Relaxed structures from a DFT study of a C dangling bond (backed by three Si, a C adatom over a second-layer C) near the interface of SiO2 on the polar faces of 4H-SiC

They can include metastable forms and reference structures, such as a clean host or a free molecule. Learned potentials proposed many of the starting structures, and made any amorphous part.

A periodic cell (C182H15O126Si240, net moment 1 μB), relaxed in HSE06:
563
Lattice="10.6704 11.089 0 -11.524 11.089 0 -0.8096 0.6209 25.9901" pbc="T T T"
C 4.058 4.633 0.514
C 3.631 15.722 0.514
C 3.166 7.625 0.639
C 2.739 18.713 0.639
C 0.968 5.3 0.735
C -4.944 6.863 0.714
C 6.153 6.863 0.715
C -2.826 9.032 0.712
C 8.271 9.032 0.713
C -3.561 12.136 0.745
C 7.536 12.136 0.745
C -6.589 12.722 0.659
C 4.508 12.722 0.66
C 0.541 16.389 0.735
C 1.886 2.381 0.774
C -1.084 3.052 0.804
C -1.914 6.068 0.816
C 0.181 8.29 0.817
C -5.793 9.817 0.793
C 5.304 9.817 0.793
C -8.78 10.561 0.773
C 2.317 10.561 0.773
C -0.674 11.203 0.78
C 10.423 11.203 0.781
C 1.459 13.47 0.775
C -1.51 14.141 0.804
C -4.493 14.979 0.792
C 6.604 14.979 0.791
C -2.341 17.157 0.817
C -0.246 19.379 0.817
Si 2.75 5.852 1.181
Si -7.897 13.986 1.244
Si 3.2 13.986 1.244
Si 2.323 16.94 1.182
Si -6.223 8.086 1.342
Si 4.874 8.086 1.343
Si -4.065 10.327 1.283
Si 7.033 10.327 1.283
Si -5.79 16.218 1.304
Si 5.307 16.218 1.303
Si 0.606 3.579 1.398
Si -2.361 4.32 1.401
Si -0.227 6.585 1.447
Si -3.245 7.322 1.357
Si 1.893 8.819 1.355
Si -1.118 9.501 1.388
Si -7.064 11.043 1.373
Si 4.033 11.043 1.373
Si -10.066 11.751 1.394
Si 1.031 11.751 1.394
Si -4.928 13.265 1.363
Si 6.169 13.265 1.363
Si 0.179 14.668 1.399
Si -2.788 15.409 1.402
Si -0.654 17.674 1.448
Si -3.672 18.411 1.359
Si 1.467 19.908 1.355
Si -1.544 20.589 1.388
Si -1.892 12.455 1.511
Si 9.205 12.455 1.511
C 2.75 5.843 3.132
C 2.322 16.931 3.132
C -3.223 7.319 3.24
C -6.221 8.072 3.224
C 4.876 8.072 3.225
C 1.904 8.805 3.241
C -4.064 10.313 3.2
C 7.033 10.313 3.2
C -4.931 13.24 3.247
C 6.166 13.24 3.246
C -7.904 13.987 3.17
C 3.193 13.987 3.171
C -5.798 16.2 3.203
C 5.299 16.2 3.203
C -3.65 18.408 3.241
C 1.477 19.894 3.241
C 0.618 3.609 3.273
C -2.363 4.357 3.272
C -0.223 6.572 3.298
C -1.099 9.521 3.268
C -7.063 11.036 3.25
C 4.034 11.036 3.25
C -10.056 11.757 3.271
C 1.041 11.757 3.271
C -1.923 12.477 3.344
C 9.174 12.477 3.343
C 0.191 14.698 3.275
C -2.79 15.446 3.273
C -0.649 17.66 3.299
C -1.526 20.61 3.268
Si 2.341 4.125 3.827
Si 4.447 6.341 3.829
Si -4.507 8.572 3.84
Si 6.59 8.572 3.841
Si -6.216 14.476 3.85
Si 4.881 14.476 3.849
Si 1.914 15.214 3.828
Si 4.019 17.43 3.828
Si 0.21 1.895 3.928
Si -0.653 4.844 3.898
Si -3.662 5.595 3.859
Si 1.496 7.072 3.857
Si -1.518 7.804 3.893
Si -7.492 9.307 3.871
Si 3.605 9.307 3.871
Si 0.617 10.026 3.887
Si -2.373 10.751 3.906
Si 8.724 10.75 3.906
Si -5.354 11.518 3.868
Si 5.743 11.518 3.868
Si -8.34 12.268 3.863
Si 2.757 12.268 3.863
Si -0.217 12.984 3.929
Si -3.227 13.722 3.898
Si 7.87 13.722 3.897
Si -1.08 15.933 3.9
Si -4.088 16.684 3.86
Si 1.069 18.161 3.857
Si -1.944 18.893 3.894
Si 0.19 21.115 3.887
C 2.343 4.125 5.737
C -3.657 5.596 5.749
C 4.452 6.343 5.732
C -4.509 8.566 5.738
C 6.589 8.565 5.739
C -6.213 14.47 5.748
C 4.884 14.47 5.747
C 1.916 15.214 5.738
C 4.025 17.432 5.731
C 0.2 1.897 5.8
C -0.656 4.849 5.774
C 1.493 7.073 5.75
C -1.514 7.807 5.774
C -7.491 9.304 5.763
C 3.606 9.304 5.763
C 0.62 10.029 5.779
C -2.375 10.755 5.785
C 8.722 10.754 5.784
C -5.355 11.506 5.759
C 5.742 11.506 5.758
C -8.341 12.262 5.763
C 2.756 12.262 5.763
C -0.227 12.986 5.801
C -3.229 13.721 5.777
C 7.868 13.721 5.775
C -1.083 15.938 5.776
C -4.084 16.685 5.751
C 1.066 18.162 5.751
C -1.941 18.896 5.775
C 0.193 21.118 5.779
Si 0.64 3.629 6.382
Si -2.371 4.361 6.374
Si 2.762 5.844 6.384
Si -0.217 6.578 6.372
Si -3.234 7.328 6.363
Si -6.214 8.067 6.372
Si 4.884 8.067 6.372
Si 1.907 8.798 6.391
Si -1.088 9.531 6.401
Si -4.084 10.277 6.398
Si 7.014 10.277 6.398
Si -7.061 11.026 6.392
Si 4.036 11.026 6.392
Si -10.043 11.757 6.406
Si 1.055 11.757 6.406
Si -1.946 12.484 6.39
Si 9.151 12.484 6.388
Si -4.94 13.227 6.381
Si 6.157 13.226 6.379
Si -7.912 13.981 6.389
Si 3.185 13.981 6.389
Si 0.213 14.717 6.385
Si -2.798 15.45 6.377
Si -5.796 16.2 6.364
Si 5.301 16.2 6.361
Si 2.335 16.933 6.385
Si -0.644 17.667 6.374
Si -3.661 18.416 6.365
Si 1.48 19.887 6.391
Si -1.515 20.62 6.401
C -2.367 4.358 8.25
C -0.212 6.583 8.246
C -3.236 7.334 8.237
C -5.798 16.201 8.246
C 5.299 16.202 8.243
C -0.64 17.671 8.249
C -3.662 18.422 8.24
C 0.645 3.629 8.258
C 2.759 5.842 8.28
C -6.211 8.065 8.265
C 4.886 8.065 8.266
C -9.19 8.797 8.28
C 1.907 8.797 8.28
C -1.086 9.536 8.283
C -4.084 10.28 8.288
C 7.014 10.28 8.288
C -7.063 11.022 8.287
C 4.034 11.022 8.287
C -10.045 11.76 8.293
C 1.053 11.759 8.293
C -1.947 12.481 8.261
C 9.149 12.48 8.258
C -4.944 13.217 8.263
C 6.153 13.216 8.26
C -7.911 13.975 8.286
C 3.187 13.975 8.286
C 0.217 14.717 8.262
C -2.793 15.447 8.254
C 2.332 16.931 8.28
C -1.513 20.625 8.283
Si -1.057 3.106 8.848
Si -1.935 6.116 8.823
Si -4.531 14.948 8.84
Si 6.564 14.947 8.834
Si -2.362 17.203 8.829
Si 1.053 5.347 8.91
Si -4.933 6.832 8.887
Si -7.908 7.566 8.916
Si 3.189 7.566 8.916
Si 0.198 8.301 8.9
Si -2.801 9.046 8.902
Si -5.789 9.784 8.921
Si 5.308 9.784 8.922
Si -8.766 10.523 8.915
Si 2.332 10.523 8.915
Si -11.761 11.267 8.908
Si -0.664 11.266 8.908
Si -3.65 12.007 8.916
Si 7.447 12.008 8.915
Si -6.642 12.741 8.94
Si 4.456 12.741 8.94
Si -9.614 13.491 8.924
Si 1.484 13.49 8.924
Si -1.485 14.196 8.854
Si -7.491 15.697 8.917
Si 3.607 15.697 8.917
Si 0.626 16.436 8.911
Si -5.361 17.921 8.889
Si -0.229 19.391 8.901
Si -3.228 20.136 8.903
C -1.044 3.093 10.706
C -1.935 6.121 10.669
C -1.474 14.184 10.716
C -4.538 14.937 10.691
C 6.556 14.936 10.682
C -2.362 17.207 10.678
C 1.052 5.342 10.817
C -4.932 6.83 10.782
C -7.904 7.567 10.819
C 3.193 7.567 10.819
C 0.194 8.294 10.788
C -2.802 9.045 10.795
C -5.789 9.784 10.823
C 5.309 9.784 10.824
C -8.77 10.524 10.801
C 2.328 10.524 10.802
C -11.766 11.274 10.796
C -0.667 11.274 10.796
C -3.646 12.011 10.824
C 7.451 12.012 10.823
C -9.616 13.499 10.828
C 1.482 13.498 10.827
C -7.487 15.697 10.821
C 3.612 15.697 10.821
C 0.626 16.431 10.818
C -5.359 17.919 10.783
C -0.233 19.384 10.789
C -3.229 20.135 10.795
C -6.645 12.739 10.866
C 4.453 12.739 10.867
Si -2.365 4.354 11.088
Si -2.792 15.444 11.105
Si -5.326 5.093 11.385
Si -0.258 6.56 11.394
Si -3.215 7.298 11.384
Si -9.2 8.799 11.416
Si 1.897 8.799 11.416
Si -1.084 9.541 11.392
Si -4.078 10.279 11.437
Si 7.019 10.281 11.437
Si -10.053 11.764 11.405
Si 1.046 11.764 11.405
Si -4.921 13.25 11.448
Si 6.179 13.254 11.448
Si -5.756 16.182 11.385
Si -0.683 17.651 11.394
Si -3.643 18.391 11.385
Si -1.511 20.632 11.392
Si -1.51 1.426 11.451
Si 0.603 3.621 11.454
Si 2.763 5.843 11.451
Si -6.196 8.06 11.462
Si 4.9 8.061 11.462
Si -7.076 10.997 11.478
Si 4.022 10.998 11.479
Si -1.937 12.511 11.451
Si -7.924 13.99 11.499
Si 3.175 13.99 11.498
Si 0.18 14.71 11.454
Si 2.339 16.932 11.451
C -2.358 4.337 12.81
C -2.785 15.425 12.841
C -5.279 5.08 13.263
C -0.286 6.529 13.292
C -3.197 7.267 13.277
C -9.219 8.796 13.289
C 1.877 8.795 13.289
C -1.081 9.554 13.259
C -4.079 10.278 13.324
C 7.019 10.281 13.324
C -10.049 11.766 13.26
C 1.049 11.766 13.26
C -5.713 16.17 13.261
C -0.709 17.623 13.292
C -3.625 18.362 13.277
C -1.508 20.646 13.259
C -1.515 1.452 13.425
C 0.563 3.625 13.405
C 2.782 5.858 13.354
C -6.179 8.054 13.401
C 4.918 8.055 13.402
C -7.08 10.978 13.399
C 4.019 10.979 13.4
C -1.939 12.533 13.423
C -4.909 13.261 13.376
C 6.194 13.267 13.378
C 0.143 14.712 13.403
C 2.358 16.947 13.354
C -7.943 14.01 13.459
C 3.157 14.009 13.459
Si -0.904 4.791 13.839
Si -3.459 5.435 13.785
Si -1.502 7.811 13.84
Si -1.305 15.886 13.838
Si -3.907 16.541 13.785
Si -1.929 18.903 13.843
Si -2.742 2.88 13.868
Si -6.541 6.297 13.916
Si 4.551 6.298 13.918
Si 1.419 7.071 13.89
Si -10.481 10.045 13.879
Si 0.617 10.045 13.879
Si -2.368 10.768 13.924
Si 8.728 10.775 13.924
Si -3.176 13.939 13.866
Si 0.997 18.162 13.89
Si 0.223 1.872 13.988
Si 2.244 4.196 14.038
Si -4.434 8.524 13.955
Si 6.662 8.53 13.956
Si -7.543 9.214 14.03
Si 3.554 9.215 14.03
Si -5.359 11.513 13.963
Si 5.742 11.52 13.963
Si -8.365 12.235 13.958
Si 2.733 12.235 13.959
Si -0.202 12.96 13.989
Si -6.177 14.503 13.958
Si 4.922 14.504 13.956
Si 1.823 15.284 14.038
C -2.378 4.405 15.126
C -2.807 15.484 15.073
H 1.257 7.142 15.337
H 0.834 18.232 15.337
O -6.304 6.161 15.544
O 4.794 6.16 15.544
O -1.559 7.94 15.469
O -10.429 10.213 15.522
O 0.666 10.214 15.523
O -1.985 19.036 15.47
O 0.425 1.656 15.647
O -4.105 8.558 15.584
O 6.992 8.564 15.584
O -7.774 8.936 15.647
O 3.322 8.938 15.647
O -2.362 10.508 15.552
O 8.734 10.513 15.553
O -5.468 11.531 15.578
O 5.636 11.537 15.578
O -8.575 12.115 15.587
O 2.523 12.113 15.587
O 0.003 12.747 15.646
O -6.013 14.718 15.585
O 5.085 14.719 15.585
O 1.985 4.487 15.652
O 1.564 15.575 15.652
Si -2.61 8.999 16.119
Si -3.037 20.093 16.121
H -2.395 4.445 16.211
Si -9.999 11.631 16.213
Si 1.099 11.631 16.214
Si -6.337 16.003 16.514
Si 4.755 16.003 16.513
H -0.706 1.768 17.083
Si 2.398 5.135 17.088
O 2.441 6.75 17.082
Si -8.027 8.246 17.108
Si 3.071 8.246 17.108
Si -5.311 11.84 17.142
Si 5.787 11.843 17.143
H -1.128 12.888 17.081
Si 1.968 16.225 17.089
O 2.012 17.839 17.083
O -4.081 12.862 17.318
O 7.018 12.866 17.326
O -7.649 15.656 17.391
O 3.448 15.66 17.396
O -4.832 5.277 17.648
O -2.348 8.943 17.686
O -6.644 12.553 17.74
O 4.454 12.557 17.738
O -5.264 16.375 17.652
O -2.776 20.041 17.687
O -6.572 8.189 17.794
O 4.526 8.193 17.793
O -9.879 11.492 17.813
O 1.22 11.491 17.814
O -1.084 1.55 17.944
O -5.041 10.407 17.858
O 6.056 10.411 17.86
O -1.512 12.645 17.931
O -9.025 9.097 18.057
O 2.072 9.095 18.057
O 1.506 4.594 18.323
O 1.078 15.681 18.323
Si 8.176 13.248 18.384
Si -2.922 13.257 18.371
O -2.387 3.781 18.508
O -2.819 14.871 18.506
Si -5.528 9.072 18.637
Si 5.57 9.074 18.637
O -2.156 6.481 18.707
O -2.577 17.579 18.707
Si -2.714 7.989 18.931
Si -9.624 10.32 18.932
Si 1.473 10.319 18.932
Si -3.139 19.081 18.931
O -4.324 8.075 19.038
O -4.75 19.167 19.037
Si -6.976 13.311 19.137
Si 4.118 13.309 19.137
Si -5.228 5.039 19.243
Si -5.651 16.131 19.245
O -8.537 13.699 19.273
O 2.558 13.697 19.272
O -6.048 14.578 19.409
O 5.047 14.577 19.41
Si -2.41 5.075 19.483
Si -2.834 16.166 19.471
Si 1.883 3.716 19.647
Si 1.453 14.803 19.647
H -6.276 5.939 19.714
O 0.067 10.02 19.655
H -6.703 17.024 19.723
O -0.359 21.111 19.657
O -3.347 12.549 19.767
O 7.748 12.552 19.781
O -6.238 9.559 19.989
O 4.859 9.559 19.989
O -3.885 5.23 20.127
O -4.307 16.325 20.125
O 0.527 3.015 20.184
O -8.588 10.661 20.151
O 2.509 10.66 20.152
O 0.099 14.099 20.183
O -2.054 8.597 20.258
O -6.569 12.256 20.28
O 4.528 12.255 20.279
O -2.484 19.693 20.259
O -1.319 4.854 20.645
O -1.743 15.945 20.636
Si -7.041 10.77 20.665
Si 4.055 10.769 20.666
Si -1.01 9.691 20.813
Si -1.435 20.78 20.815
O 2.434 4.662 20.873
O 2.006 15.747 20.872
Si -0.515 3.602 21.288
O -1.852 10.979 21.307
O 9.249 10.981 21.313
Si -2.852 12.257 21.268
Si 8.248 12.256 21.28
Si -0.947 14.692 21.282
O -1.554 2.463 21.735
O -1.986 13.552 21.729
O 1.057 6.7 21.765
O 0.631 17.787 21.766
O -0.244 9.012 22.07
O -0.669 20.1 22.07
Si 1.656 5.247 22.174
O -6.581 10.688 22.217
O 4.518 10.688 22.217
O -4.176 12.029 22.197
O 6.924 12.029 22.206
Si 1.227 16.333 22.174
O 0.414 4.22 22.484
O -0.017 15.308 22.48
Si 0.196 7.636 22.765
Si -0.23 18.723 22.765
Si -5.472 11.533 23.06
Si 5.625 11.531 23.064
O -1.121 6.79 23.225
O -1.548 17.879 23.225
O 2.535 5.495 23.511
O 2.106 16.579 23.511
O -6.298 12.661 23.841
O 4.798 12.659 23.844
O 1.147 7.923 24.049
O 0.72 19.01 24.05
O -2.265 4.463 24.13
O -2.693 15.552 24.131
O -7.404 14.79 24.244
O 3.696 14.79 24.245
O -1.341 2.034 24.34
O -6.026 5.997 24.326
O -7.165 8.188 24.288
O 3.933 8.188 24.288
O -4.424 8.25 24.306
O -4.929 10.656 24.291
O 6.166 10.653 24.295
O -1.768 13.123 24.339
O -6.451 17.086 24.328
O -4.85 19.338 24.306
O -8.719 10.118 24.353
O 2.379 10.119 24.354
O -2.386 10.38 24.361
O -11.098 11.254 24.355
O -0.001 11.254 24.355
O -8.894 12.672 24.385
O 2.202 12.673 24.386
O -2.813 21.469 24.361
Si -1.504 5.877 24.494
Si -1.931 16.967 24.494
Si -7.846 16.264 24.617
Si 3.25 16.263 24.616
Si -5.783 7.518 24.838
Si 5.315 7.517 24.839
Si -8.66 8.565 24.78
Si 2.437 8.565 24.78
Si -3.785 9.679 24.848
Si 7.312 9.677 24.849
Si -7.44 13.293 24.763
Si 3.656 13.293 24.764
Si -9.598 11.325 24.922
Si 1.499 11.326 24.922
Si -1.466 11.632 24.908
Si 9.631 11.631 24.909
Si -2.3 3.123 25.071
Si -2.727 14.212 25.071
O -0.098 5.667 25.314
O -0.525 16.755 25.315
O -2.54 6.765 25.375
O -4.076 13.234 25.361
O 7.021 13.234 25.36
O -2.967 17.855 25.376
H 0.994 3.01 25.671
H -0.648 8.866 25.713
H -6.632 10.449 25.69
H 4.465 10.449 25.691
H 0.566 14.099 25.671
H -5.272 15.587 25.688
H 5.824 15.587 25.687
H -1.075 19.954 25.713
